Relaxed structures from a DFT study of Al on C's site at the single Shockley stacking fault (3,1) on (0001) in SiC (P63mc); 4H polytype

They can include metastable forms, forms that only their symmetry keeps from distorting, and reference structures, such as a clean host or a free molecule. Many lattices were held, and may come from another functional. Learned potentials proposed many of the starting structures, and made any amorphous part.

A periodic cell with the fault and a point defect at one site (1 Al, 143 C and 144 Si atoms, charge -1), relaxed in r2SCAN:
288
Lattice="9.2277 -5.3276 0 0 10.6552 0 -1.538 -0.8879 30.2142" pbc="T T T"
C 4.613 -2.665 1.879
C 7.688 -2.663 1.88
C -0.002 -0.001 1.88
C 3.075 -0.001 1.88
C 6.15 -0.001 1.875
C 1.536 2.664 1.88
C 4.612 2.663 1.879
C 7.687 2.663 1.88
C -0.002 5.328 1.879
C 3.074 5.327 1.875
C 6.149 5.326 1.88
C 1.537 7.99 1.88
Si 7.687 -4.44 2.505
Si 3.076 -1.777 2.506
Si 6.15 -1.774 2.504
Si 1.537 0.888 2.505
Si 4.614 0.886 2.504
Si 7.686 0.886 2.504
Si -0.002 3.553 2.506
Si 3.075 3.553 2.504
Si 6.148 3.55 2.506
Si 1.538 6.214 2.504
Si 4.61 6.214 2.504
Si -0.002 8.878 2.505
C 7.684 -4.439 4.383
C 3.075 -1.778 4.385
C 6.147 -1.772 4.382
C 1.538 0.889 4.383
C 4.616 0.886 4.382
C 7.684 0.883 4.382
C 6.147 3.549 4.385
C -0.003 3.553 4.385
C 3.075 3.555 4.382
C 1.539 6.21 4.382
C 4.606 6.213 4.382
C -0.003 8.874 4.383
Si 6.138 -3.547 5.009
Si 1.537 -0.891 5.014
Si 4.61 -0.887 5.024
Si 7.686 -0.891 5.024
Si -0.003 1.777 5.014
Si 3.084 1.781 5.009
Si 6.151 1.775 5.025
Si 1.536 4.436 5.024
Si 4.612 4.44 5.024
Si 7.684 4.437 5.015
Si -0.003 7.09 5.009
Si 3.071 7.102 5.024
C 6.126 -3.54 6.881
C 1.537 -0.891 6.895
C 4.607 -0.885 6.913
C 7.685 -0.896 6.914
C -0.003 1.776 6.895
C 3.096 1.788 6.881
C 6.155 1.776 6.914
C 1.537 4.432 6.913
C 4.615 4.443 6.914
C 7.685 4.437 6.895
C -0.003 7.076 6.881
C 3.067 7.104 6.913
Si 7.661 -4.426 7.496
Si 3.067 -1.773 7.546
Si 6.142 -1.776 7.541
Si 1.561 0.901 7.495
Si 4.616 0.892 7.541
Si 7.69 0.879 7.541
Si -0.003 3.543 7.547
Si 3.081 3.551 7.541
Si 6.155 3.554 7.546
Si 1.532 6.207 7.541
Si 4.606 6.22 7.541
Si -0.003 8.848 7.496
C 7.637 -4.411 9.342
C 1.587 0.917 9.342
C -0.002 8.819 9.342
C 3.065 -1.772 9.436
C 6.14 -1.774 9.425
C 4.62 0.894 9.425
C 7.69 0.877 9.425
C -0.002 3.54 9.436
C 3.085 3.554 9.425
C 6.159 3.556 9.436
C 1.534 6.204 9.425
C 4.604 6.222 9.425
Si -0.002 -0.001 9.775
Si 4.604 -2.66 10.07
Si 7.675 -2.668 10.064
Si 3.078 0.013 10.064
Si 6.15 -0.001 10.069
Si 1.55 2.659 10.064
Si 4.62 2.668 10.07
Si 7.698 2.653 10.064
Si -0.002 5.318 10.07
Si 3.074 5.327 10.069
Si 6.147 5.34 10.065
Si 1.526 7.981 10.064
C 4.601 -2.657 11.966
C 7.635 -2.585 11.961
Al 0 -0.001 11.978
C 3.171 0.007 11.961
C 6.151 -0.001 11.965
C 7.648 2.577 11.961
C 1.592 2.742 11.961
C 4.626 2.671 11.966
C -0.001 5.312 11.966
C 3.075 5.327 11.965
C 6.056 5.335 11.961
C 1.579 7.904 11.961
Si 3.062 -1.769 12.584
Si 6.118 -1.746 12.59
Si 7.68 0.844 12.59
Si 4.657 0.901 12.59
Si 0 3.536 12.584
Si 3.109 3.582 12.59
Si 6.165 3.559 12.584
Si 1.547 6.171 12.59
Si 4.57 6.229 12.59
Si 7.454 -4.304 12.707
Si 1.774 1.024 12.707
Si 0 8.606 12.707
C 3.069 -1.771 14.484
C 6.139 -1.77 14.494
C 4.627 0.898 14.494
C 7.693 0.873 14.494
C 0.001 3.543 14.484
C 3.091 3.557 14.494
C 6.161 3.557 14.484
C 1.536 6.201 14.494
C 4.603 6.225 14.494
C 7.64 -4.41 14.587
C 1.59 0.917 14.587
C 0.001 8.821 14.587
Si 1.538 -0.887 15.122
Si 4.608 -0.879 15.111
Si 7.687 -0.898 15.111
Si 0.001 1.775 15.122
Si 6.164 1.778 15.111
Si 1.543 4.429 15.111
Si 4.622 4.449 15.111
Si 7.692 4.441 15.122
Si 3.066 7.106 15.111
Si 6.122 -3.534 15.157
Si 3.108 1.794 15.157
Si 0.001 7.068 15.157
C 6.131 -3.538 17.042
C 1.542 -0.888 17.02
C 4.61 -0.883 17.009
C 7.69 -0.894 17.009
C 0.002 1.778 17.02
C 3.1 1.79 17.042
C 6.16 1.779 17.009
C 1.541 4.434 17.009
C 4.621 4.445 17.009
C 7.69 4.44 17.02
C 0.001 7.078 17.042
C 3.071 7.107 17.009
Si 4.602 -2.655 17.648
Si 7.686 -2.665 17.64
Si 0.002 0.001 17.636
Si 3.079 0.006 17.64
Si 6.154 0.001 17.63
Si 1.545 2.663 17.64
Si 4.629 2.672 17.648
Si 7.696 2.661 17.64
Si 0.002 5.312 17.648
Si 3.078 5.328 17.63
Si 6.153 5.334 17.64
Si 1.535 7.988 17.64
C 4.608 -2.659 19.541
C 7.69 -2.664 19.536
C 0.002 0.001 19.534
C 3.078 0.002 19.536
C 6.153 0.001 19.53
C 1.541 2.664 19.536
C 4.623 2.669 19.541
C 7.692 2.663 19.536
C 0.001 5.319 19.541
C 3.078 5.328 19.53
C 6.153 5.33 19.536
C 1.539 7.991 19.536
Si 6.15 -3.549 20.155
Si 1.539 -0.888 20.155
Si 4.614 -0.885 20.158
Si 7.689 -0.89 20.158
Si 0.001 1.776 20.155
Si 3.081 1.778 20.155
Si 6.156 1.776 20.158
Si 1.541 4.438 20.158
Si 4.617 4.443 20.158
Si 7.692 4.44 20.155
Si 0.002 7.1 20.155
Si 3.074 7.104 20.158
C 3.077 1.776 22.05
C 0 7.102 22.05
C 6.151 -3.551 22.05
C 1.539 -0.888 22.05
C 4.615 -0.887 22.051
C 7.689 -0.888 22.052
C 0.001 1.776 22.05
C 6.153 1.775 22.052
C 1.54 4.439 22.051
C 4.614 4.441 22.052
C 7.69 4.44 22.05
C 3.075 7.102 22.052
Si 4.614 -2.664 22.668
Si 7.69 -2.664 22.668
Si 0 0 22.667
Si 3.077 0 22.668
Si 6.152 0 22.67
Si 1.539 2.664 22.668
Si 4.615 2.664 22.668
Si 7.691 2.664 22.668
Si 0.001 5.327 22.668
Si 3.076 5.327 22.67
Si 6.152 5.328 22.668
Si 1.538 7.991 22.668
C 4.614 -2.664 24.554
C 7.689 -2.665 24.554
C 0 0 24.554
C 3.076 0 24.554
C 6.152 0 24.556
C 1.538 2.663 24.554
C 4.614 2.664 24.554
C 7.69 2.664 24.554
C 0 5.327 24.554
C 3.076 5.327 24.556
C 6.152 5.328 24.555
C 1.537 7.991 24.554
Si 7.69 -4.44 25.181
Si 3.076 -1.776 25.181
Si 6.152 -1.776 25.182
Si 1.538 0.888 25.181
Si 4.614 0.888 25.182
Si 7.69 0.888 25.182
Si 0 3.551 25.181
Si 3.076 3.551 25.181
Si 6.152 3.552 25.181
Si 1.538 6.215 25.181
Si 4.614 6.215 25.181
Si 0 8.88 25.182
C 7.69 -4.44 27.072
C 3.075 -1.776 27.072
C 6.152 -1.776 27.072
C 1.537 0.888 27.072
C 4.613 0.888 27.072
C 7.69 0.888 27.072
C 0 3.552 27.072
C 3.076 3.551 27.072
C 6.152 3.552 27.072
C 1.538 6.215 27.072
C 4.614 6.215 27.072
C 0 8.879 27.072
Si 4.614 -2.664 27.693
Si 7.69 -2.664 27.693
Si 0 0 27.694
Si 3.075 0 27.693
Si 6.152 0 27.693
Si 1.538 2.663 27.693
Si 4.614 2.664 27.694
Si 7.69 2.664 27.694
Si 0 5.328 27.693
Si 3.076 5.327 27.693
Si 6.152 5.327 27.694
Si 1.538 7.991 27.693
C 4.613 -2.664 29.575
C 7.689 -2.664 29.576
C 0 0 29.577
C 3.075 0 29.575
C 6.152 0 29.575
C 1.537 2.663 29.575
C 4.614 2.664 29.576
C 7.689 2.664 29.577
C -0.001 5.328 29.575
C 3.076 5.327 29.575
C 6.152 5.327 29.577
C 1.538 7.991 29.576
Si 6.151 -3.552 30.207
Si -1.538 -0.888 30.208
Si 1.538 -0.888 30.207
Si 4.613 -0.888 30.205
Si 7.689 -0.888 30.207
Si -0.001 1.776 30.207
Si 3.075 1.776 30.206
Si 6.151 1.776 30.207
Si 1.538 4.439 30.205
Si 4.613 4.439 30.207
Si 0 7.103 30.207
Si 3.076 7.103 30.206

A periodic cell with the fault and a point defect at one site (1 Al, 143 C and 144 Si atoms, charge -1), relaxed in r2SCAN:
288
Lattice="9.2277 -5.3276 0 0 10.6552 0 -1.538 -0.8879 30.2142" pbc="T T T"
Si 7.696 -2.666 0.009
Si 6.197 -0.005 0
Si 9.212 0.041 0
Si 7.664 2.63 0
Si 4.61 2.661 0.009
Si 6.11 5.323 0
Si 3.095 5.369 0
Si 1.539 7.998 0.009
Si 4.641 7.957 0
Si 3.309 -0.133 0.102
Si 1.539 2.932 0.102
Si 8.998 5.195 0.102
C 4.625 -2.672 1.907
C 7.7 -2.668 1.915
C 6.166 -0.003 1.907
C 4.607 2.659 1.915
C 7.682 2.656 1.907
C -0.001 5.341 1.908
C 3.081 5.342 1.907
C 6.141 5.324 1.907
C 1.54 8.002 1.915
C -0.051 -0.029 1.987
C 3.129 -0.029 1.986
C 1.539 2.724 1.987
Si 6.158 -1.778 2.526
Si 1.539 0.889 2.492
Si 7.691 0.889 2.534
Si 6.148 3.55 2.526
Si 1.54 6.222 2.526
Si 4.616 6.216 2.534
Si 7.671 -4.444 2.556
Si 3.092 -1.791 2.556
Si 4.636 0.883 2.556
Si -0.004 3.573 2.556
Si 3.083 3.573 2.556
Si -0.013 8.865 2.556
C 7.679 -4.433 4.443
C 3.078 -1.788 4.443
C 6.151 -1.774 4.424
C 1.539 0.889 4.412
C 4.627 0.894 4.442
C 7.691 0.889 4.429
C -0.01 3.559 4.443
C 3.088 3.56 4.442
C 6.155 3.553 4.424
C 1.539 6.214 4.424
C 4.615 6.216 4.43
C 0.001 8.867 4.443
Si 1.539 -0.887 5.046
Si 0.001 1.776 5.046
Si 3.077 1.776 5.046
Si 6.148 -3.547 5.058
Si 4.615 -0.888 5.052
Si 7.684 -0.885 5.058
Si 6.158 1.781 5.058
Si 1.539 4.44 5.052
Si 4.622 4.442 5.058
Si 7.691 4.44 5.052
Si 0.003 7.097 5.058
Si 3.076 7.097 5.058
C 1.539 -0.887 6.946
C 4.614 -0.888 6.949
C 0.001 1.776 6.946
C 3.076 1.776 6.946
C 1.539 4.44 6.949
C 7.691 4.44 6.949
C 6.149 -3.548 6.953
C 7.686 -0.886 6.953
C 6.156 1.779 6.953
C 4.619 4.441 6.953
C 0.002 7.099 6.953
C 3.076 7.099 6.953
Si 7.69 -4.438 7.563
Si 3.076 -1.776 7.563
Si 6.15 -1.774 7.568
Si 1.539 0.888 7.562
Si 4.615 0.889 7.562
Si 7.691 0.888 7.569
Si 0 3.552 7.563
Si 3.078 3.552 7.562
Si 6.155 3.553 7.568
Si 1.539 6.213 7.569
Si 4.615 6.216 7.569
Si 0.002 8.879 7.563
C 7.691 -4.439 9.452
C 3.077 -1.776 9.453
C 6.152 -1.775 9.456
C 1.539 0.888 9.452
C 4.615 0.889 9.452
C 7.691 0.889 9.456
C 0 3.552 9.453
C 3.077 3.552 9.452
C 6.153 3.553 9.456
C 1.539 6.215 9.456
C 4.615 6.216 9.456
C 0.001 8.88 9.452
Si 4.614 -2.663 10.08
Si 7.69 -2.663 10.078
Si 0.001 0.001 10.077
Si 3.077 0.001 10.077
Si 6.152 0.001 10.079
Si 1.539 2.664 10.077
Si 4.615 2.664 10.078
Si 7.691 2.665 10.08
Si 0.001 5.328 10.08
Si 3.077 5.327 10.079
Si 6.153 5.329 10.08
Si 1.539 7.992 10.078
C 4.614 -2.663 11.972
C 7.691 -2.663 11.971
C 0.001 0.001 11.97
C 3.077 0.001 11.97
C 6.152 0.001 11.972
C 1.539 2.665 11.97
C 4.615 2.665 11.971
C 7.691 2.665 11.972
C 0.001 5.328 11.972
C 3.077 5.328 11.972
C 6.153 5.329 11.972
C 1.539 7.992 11.971
Si 7.691 -4.439 12.591
Si 3.077 -1.775 12.591
Si 6.153 -1.775 12.591
Si 1.539 0.889 12.59
Si 4.614 0.889 12.591
Si 7.691 0.889 12.591
Si 0.001 3.552 12.591
Si 3.077 3.552 12.59
Si 6.153 3.553 12.591
Si 1.539 6.216 12.591
Si 4.615 6.216 12.591
Si 0.001 8.88 12.591
C 7.691 -4.439 14.476
C 3.076 -1.775 14.476
C 6.153 -1.775 14.476
C 1.539 0.889 14.476
C 4.614 0.889 14.476
C 7.69 0.889 14.476
C 0.001 3.552 14.476
C 3.076 3.552 14.476
C 6.153 3.553 14.476
C 1.539 6.216 14.476
C 4.615 6.216 14.476
C 0.001 8.88 14.476
Si 6.153 -3.551 15.099
Si 1.539 -0.887 15.1
Si 4.614 -0.887 15.099
Si 7.69 -0.887 15.099
Si 0.001 1.777 15.1
Si 3.076 1.776 15.099
Si 6.152 1.777 15.099
Si 1.538 4.44 15.099
Si 4.614 4.44 15.099
Si 7.69 4.44 15.1
Si 0.001 7.105 15.1
Si 3.076 7.104 15.099
C 6.152 -3.552 16.982
C 1.538 -0.887 16.983
C 4.614 -0.888 16.982
C 7.69 -0.887 16.982
C 0 1.776 16.983
C 3.075 1.776 16.982
C 6.151 1.776 16.982
C 1.538 4.44 16.982
C 4.614 4.44 16.982
C 7.69 4.44 16.983
C 0 7.105 16.982
C 3.076 7.104 16.982
Si 4.614 -2.664 17.612
Si 7.689 -2.663 17.613
Si 0 0 17.613
Si 3.076 0 17.613
Si 6.151 0 17.612
Si 1.538 2.665 17.613
Si 4.613 2.664 17.612
Si 7.689 2.664 17.613
Si 0 5.329 17.612
Si 3.076 5.328 17.612
Si 6.151 5.328 17.613
Si 1.538 7.992 17.613
C 4.614 -2.665 19.498
C 7.689 -2.663 19.5
C -0.001 0 19.499
C 3.076 -0.001 19.5
C 6.151 0 19.497
C 1.537 2.665 19.5
C 4.612 2.663 19.497
C 7.688 2.663 19.5
C -0.001 5.329 19.498
C 3.075 5.327 19.497
C 6.15 5.327 19.5
C 1.538 7.991 19.5
Si 6.151 -3.552 20.132
Si 1.538 -0.888 20.13
Si 4.615 -0.89 20.13
Si 7.689 -0.885 20.13
Si -0.001 1.776 20.13
Si 3.075 1.776 20.132
Si 6.148 1.775 20.13
Si 1.537 4.442 20.13
Si 4.61 4.438 20.13
Si 7.688 4.439 20.13
Si -0.001 7.103 20.132
Si 3.078 7.102 20.13
C 6.151 -3.552 22.017
C 1.539 -0.889 22.014
C 4.618 -0.892 22.014
C 7.689 -0.882 22.014
C -0.001 1.778 22.014
C 3.074 1.775 22.017
C 6.145 1.773 22.014
C 1.536 4.445 22.014
C 4.608 4.436 22.014
C 7.687 4.438 22.014
C -0.001 7.104 22.017
C 3.08 7.101 22.014
Si 7.69 -2.656 22.639
Si -0.001 0 22.641
Si 3.081 -0.005 22.639
Si 6.151 0 22.649
Si 1.536 2.671 22.639
Si 7.681 2.661 22.639
Si -0.001 5.33 22.65
Si 3.075 5.327 22.649
Si 6.145 5.323 22.639
Si 1.544 7.988 22.639
Si 4.615 -2.665 22.65
Si 4.611 2.662 22.65
C 4.615 -2.664 24.532
C 7.689 -2.648 24.51
C 0 0 24.52
C 3.089 -0.007 24.51
C 6.152 0 24.531
C 1.538 2.679 24.51
C 4.612 2.663 24.533
C 7.676 2.656 24.51
C 0 5.33 24.532
C 3.076 5.328 24.531
C 6.138 5.32 24.51
C 1.551 7.984 24.51
Si 7.661 -4.423 25.121
Si 1.566 0.905 25.121
Si 0 8.846 25.121
Si 3.076 -1.775 25.167
Si 6.151 -1.774 25.17
Si 4.616 0.888 25.17
Si 7.689 0.887 25.171
Si 0 3.552 25.167
Si 3.076 3.554 25.17
Si 6.152 3.552 25.167
Si 1.539 6.214 25.17
Si 4.612 6.216 25.171
C 7.638 -4.409 26.977
C 1.59 0.918 26.977
C 0 8.82 26.977
C 3.075 -1.775 27.063
C 6.149 -1.771 27.06
C 4.619 0.889 27.06
C 7.688 0.883 27.06
C 0.001 3.551 27.063
C 3.08 3.556 27.06
C 6.153 3.553 27.063
C 1.54 6.211 27.06
C 4.609 6.217 27.06
Si 0 0 27.399
Si 4.616 -2.664 27.697
Si 7.687 -2.663 27.693
Si 3.078 0.003 27.693
Si 6.152 0 27.696
Si 1.541 2.665 27.693
Si 4.613 2.663 27.697
Si 7.691 2.661 27.693
Si 0.001 5.33 27.698
Si 3.077 5.328 27.696
Si 6.15 5.33 27.693
Si 1.538 7.989 27.693
C 4.622 -2.667 29.589
C 7.641 -2.581 29.585
Al 0.001 0.001 29.57
C 3.173 0.003 29.585
C 6.153 0.001 29.579
C 7.645 2.58 29.585
C 1.589 2.746 29.585
C 4.608 2.66 29.589
C 0.001 5.336 29.59
C 3.077 5.328 29.58
C 6.057 5.33 29.585
C 1.585 7.907 29.585

A periodic cell with the fault and a point defect at one site (1 Al, 143 C and 144 Si atoms, charge -1), relaxed in r2SCAN:
288
Lattice="9.2277 -5.3276 0 0 10.6552 0 -1.538 -0.8879 30.2142" pbc="T T T"
Si 4.607 -2.659 0
Si 6.153 0.001 -0.002
Si 4.623 2.669 0
Si 0.001 5.319 0
Si 3.077 5.328 -0.002
C 4.603 -2.656 1.896
C 7.636 -2.584 1.891
Al 0.001 0 1.903
C 3.173 0.008 1.891
C 6.153 0 1.894
C 7.649 2.577 1.891
C 1.593 2.743 1.891
C 4.628 2.671 1.896
C 0.001 5.314 1.896
C 3.077 5.328 1.894
C 6.057 5.335 1.891
C 1.581 7.905 1.891
Si 3.064 -1.768 2.514
Si 6.12 -1.745 2.52
Si 7.681 0.844 2.52
Si 4.658 0.902 2.52
Si 0.001 3.538 2.514
Si 3.11 3.583 2.52
Si 6.165 3.559 2.514
Si 1.549 6.172 2.52
Si 4.572 6.229 2.52
Si 7.457 -4.304 2.633
Si 1.773 1.023 2.633
Si 0.001 8.609 2.633
C 3.07 -1.771 4.414
C 6.138 -1.77 4.423
C 4.627 0.898 4.422
C 7.693 0.873 4.422
C 0.001 3.544 4.414
C 3.091 3.558 4.423
C 6.16 3.556 4.414
C 1.537 6.201 4.423
C 4.603 6.226 4.423
C 7.64 -4.41 4.513
C 1.589 0.918 4.513
C 0.001 8.821 4.513
Si 4.609 -0.877 5.046
Si 7.685 -0.898 5.046
Si 6.165 1.777 5.046
Si 1.545 4.43 5.046
Si 4.621 4.45 5.046
Si 3.065 7.104 5.046
Si 6.121 -3.533 5.091
Si 1.538 -0.887 5.053
Si 0.001 1.775 5.053
Si 3.108 1.794 5.091
Si 7.692 4.44 5.054
Si 0.001 7.068 5.091
C 4.609 -0.881 6.949
C 7.687 -0.895 6.949
C 6.161 1.777 6.949
C 1.542 4.432 6.949
C 4.619 4.447 6.949
C 3.068 7.105 6.949
C 6.13 -3.539 6.98
C 1.539 -0.888 6.955
C 0 1.777 6.955
C 3.099 1.79 6.98
C 7.69 4.44 6.956
C 0 7.078 6.98
Si 7.684 -4.436 7.565
Si 3.073 -1.774 7.567
Si 6.144 -1.77 7.576
Si 1.545 0.892 7.565
Si 4.624 0.893 7.576
Si 7.689 0.878 7.576
Si 0 3.549 7.566
Si 3.085 3.558 7.576
Si 6.155 3.554 7.567
Si 1.54 6.206 7.576
Si 4.605 6.22 7.576
Si 0 8.873 7.565
C 7.689 -4.438 9.459
C 3.077 -1.776 9.459
C 6.151 -1.771 9.465
C 1.54 0.889 9.458
C 4.619 0.887 9.465
C 7.687 0.885 9.465
C 0 3.553 9.459
C 3.077 3.557 9.465
C 6.152 3.552 9.459
C 1.541 6.213 9.465
C 4.609 6.215 9.465
C 0 8.878 9.458
Si 4.614 -2.663 10.085
Si 7.69 -2.663 10.083
Si 0 0.001 10.08
Si 3.077 0.001 10.082
Si 6.152 0 10.092
Si 1.539 2.665 10.082
Si 4.615 2.665 10.085
Si 7.69 2.664 10.082
Si 0 5.328 10.085
Si 3.076 5.328 10.092
Si 6.151 5.328 10.082
Si 1.539 7.991 10.082
C 4.614 -2.663 11.979
C 7.69 -2.663 11.978
C 0 0.001 11.976
C 3.076 0.001 11.978
C 6.152 0.001 11.984
C 1.538 2.665 11.978
C 4.614 2.664 11.979
C 7.69 2.664 11.978
C 0 5.328 11.979
C 3.076 5.328 11.984
C 6.152 5.328 11.978
C 1.538 7.992 11.978
Si 7.69 -4.439 12.594
Si 3.076 -1.775 12.596
Si 6.152 -1.776 12.598
Si 1.538 0.889 12.594
Si 4.614 0.889 12.598
Si 7.69 0.889 12.597
Si 0 3.552 12.596
Si 3.076 3.552 12.597
Si 6.152 3.552 12.596
Si 1.538 6.216 12.597
Si 4.614 6.216 12.598
Si 0 8.88 12.594
C 7.69 -4.439 14.482
C 3.076 -1.775 14.483
C 6.152 -1.776 14.484
C 1.538 0.889 14.482
C 4.613 0.889 14.484
C 7.69 0.889 14.484
C 0 3.552 14.483
C 3.076 3.552 14.484
C 6.152 3.553 14.483
C 1.537 6.217 14.484
C 4.614 6.216 14.484
C 0 8.88 14.482
Si 6.152 -3.551 15.105
Si 1.538 -0.887 15.104
Si 4.614 -0.887 15.105
Si 7.69 -0.887 15.105
Si 0 1.776 15.104
Si 3.076 1.776 15.105
Si 6.152 1.777 15.105
Si 1.538 4.44 15.105
Si 4.614 4.44 15.105
Si 7.69 4.441 15.104
Si 0 7.105 15.105
Si 3.076 7.104 15.105
C 6.152 -3.551 16.99
C 1.538 -0.888 16.989
C 4.614 -0.888 16.99
C 7.689 -0.887 16.99
C 0 1.776 16.989
C 3.076 1.776 16.99
C 6.152 1.777 16.99
C 1.537 4.44 16.99
C 4.614 4.44 16.99
C 7.69 4.44 16.99
C 0 7.105 16.99
C 3.076 7.104 16.99
Si 4.614 -2.664 17.618
Si 7.69 -2.663 17.618
Si 0 0.001 17.618
Si 3.075 0.001 17.618
Si 6.152 0.001 17.618
Si 1.537 2.664 17.618
Si 4.613 2.664 17.618
Si 7.69 2.665 17.619
Si -0.001 5.328 17.618
Si 3.076 5.328 17.618
Si 6.152 5.328 17.619
Si 1.538 7.992 17.618
C 4.613 -2.664 19.505
C 7.689 -2.664 19.506
C -0.001 0 19.506
C 3.075 0 19.505
C 6.151 0 19.505
C 1.537 2.664 19.505
C 4.613 2.664 19.506
C 7.689 2.664 19.507
C -0.001 5.328 19.505
C 3.075 5.328 19.505
C 6.151 5.328 19.507
C 1.537 7.991 19.506
Si 6.151 -3.551 20.136
Si 1.537 -0.888 20.136
Si 4.613 -0.888 20.133
Si 7.689 -0.888 20.135
Si -0.001 1.776 20.136
Si 3.074 1.776 20.135
Si 6.15 1.776 20.136
Si 1.537 4.44 20.133
Si 4.613 4.44 20.136
Si 7.689 4.44 20.136
Si -0.001 7.103 20.136
Si 3.075 7.103 20.135
C 6.151 -3.551 22.022
C 1.538 -0.888 22.022
C 4.613 -0.888 22.018
C 7.689 -0.887 22.022
C -0.001 1.777 22.022
C 3.074 1.775 22.021
C 6.15 1.775 22.023
C 1.537 4.44 22.018
C 4.612 4.439 22.023
C 7.689 4.44 22.023
C 0 7.103 22.022
C 3.076 7.103 22.022
Si 4.613 -2.661 22.648
Si 7.689 -2.662 22.649
Si 0 0 22.649
Si 3.077 -0.001 22.647
Si 6.149 -0.001 22.648
Si 1.537 2.666 22.647
Si 4.612 2.663 22.649
Si 7.689 2.663 22.649
Si 0.001 5.326 22.647
Si 3.073 5.327 22.648
Si 6.15 5.328 22.648
Si 1.539 7.991 22.649
C 4.612 -2.659 24.525
C 7.69 -2.661 24.528
C 0.003 0.002 24.526
C 3.081 -0.001 24.525
C 6.149 -0.004 24.525
C 1.54 2.669 24.525
C 4.612 2.663 24.528
C 7.69 2.66 24.526
C 0.003 5.324 24.525
C 3.071 5.327 24.525
C 6.148 5.33 24.526
C 1.54 7.99 24.528
Si 7.69 -4.437 25.158
Si 3.075 -1.774 25.168
Si 6.151 -1.778 25.168
Si 1.549 0.894 25.152
Si 4.616 0.888 25.168
Si 7.69 0.876 25.152
Si 0.001 3.55 25.168
Si 3.077 3.554 25.168
Si 6.149 3.551 25.158
Si 1.536 6.216 25.168
Si 4.603 6.222 25.152
Si 0.003 8.878 25.158
C 7.691 -4.437 27.039
C 1.562 0.902 27.024
C 7.691 0.862 27.024
C 6.151 3.551 27.039
C 4.592 6.229 27.024
C 0.003 8.879 27.039
C 3.072 -1.77 27.057
C 6.151 -1.782 27.057
C 4.621 0.89 27.057
C 0.003 3.546 27.057
C 3.081 3.557 27.057
C 1.532 6.217 27.057
Si 0.027 0.015 27.639
Si 7.691 2.635 27.639
Si 6.127 5.343 27.639
Si 4.607 -2.663 27.685
Si 7.691 -2.67 27.69
Si 3.081 0.007 27.685
Si 6.156 -0.006 27.685
Si 1.547 2.665 27.685
Si 4.621 2.668 27.69
Si -0.002 5.321 27.685
Si 3.072 5.334 27.685
Si 1.533 7.995 27.69
C 0.053 0.03 29.485
C 7.691 2.605 29.485
C 6.101 5.358 29.485
C 4.605 -2.66 29.569
C 7.691 -2.674 29.58
C 3.085 0.008 29.569
C 6.156 -0.01 29.569
C 1.55 2.667 29.569
C 4.624 2.67 29.58
C -0.001 5.318 29.569
C 3.069 5.336 29.569
C 1.53 7.997 29.58
Si 7.691 4.44 29.916
Si 6.14 -3.555 30.208
Si 1.543 -0.874 30.208
Si 0.015 1.772 30.208
Si 6.163 1.767 30.208
Si 4.612 4.454 30.208
Si -0.009 7.094 30.208
